Relaxed structures: MgBr2 on GaSe

In the stack, the two sheets are strained by up to about 3% to share a cell.

The stack (Br14Ga14Mg7Se14), relaxed in r2SCAN+rVV10:
49
Lattice="10.0207 0 0 -5.0103 8.6782 0 0 0 25.3755" pbc="T T F"
Se 4.294 0.825 7.014
Se 0.717 2.066 7.016
Se 7.158 3.306 7.015
Se 3.578 4.546 7.015
Se 0 5.785 7.018
Se -3.58 7.024 7.016
Se 2.863 8.266 7.016
Ga 0 0 8.164
Ga 6.44 1.241 8.164
Ga 2.866 2.479 8.164
Ga -0.714 3.718 8.164
Ga 5.725 4.956 8.164
Ga 2.147 6.201 8.164
Ga -1.433 7.437 8.164
Ga 6.44 1.241 10.6
Ga 2.867 2.479 10.599
Ga -0.715 3.716 10.597
Ga 5.726 4.957 10.6
Ga 2.148 6.202 10.597
Ga -1.436 7.439 10.599
Ga -5.01 8.677 10.601
Se 0.723 2.066 11.745
Se 3.58 4.551 11.745
Se -0.003 5.783 11.734
Se 4.293 0.826 11.753
Se 7.159 3.302 11.751
Se -3.581 7.022 11.753
Se 2.859 8.268 11.75
Br 6.039 0.998 15.348
Br 3.893 7.19 15.345
Br -2.552 8.437 15.34
Br -0.415 2.237 15.358
Br 3.17 3.469 15.351
Br 6.752 4.719 15.351
Br 0.315 5.957 15.367
Mg 0.319 0.164 16.861
Mg 3.88 1.408 16.86
Mg 7.467 2.65 16.893
Mg 1.036 3.891 16.863
Mg 4.601 5.138 16.86
Mg -1.835 6.38 16.861
Mg 1.74 7.604 16.862
Br 8.185 0.577 18.387
Br 1.74 1.823 18.386
Br 5.317 3.064 18.385
Br -1.12 4.305 18.388
Br 2.459 5.542 18.388
Br 6.037 6.783 18.388
Br -0.408 8.023 18.385
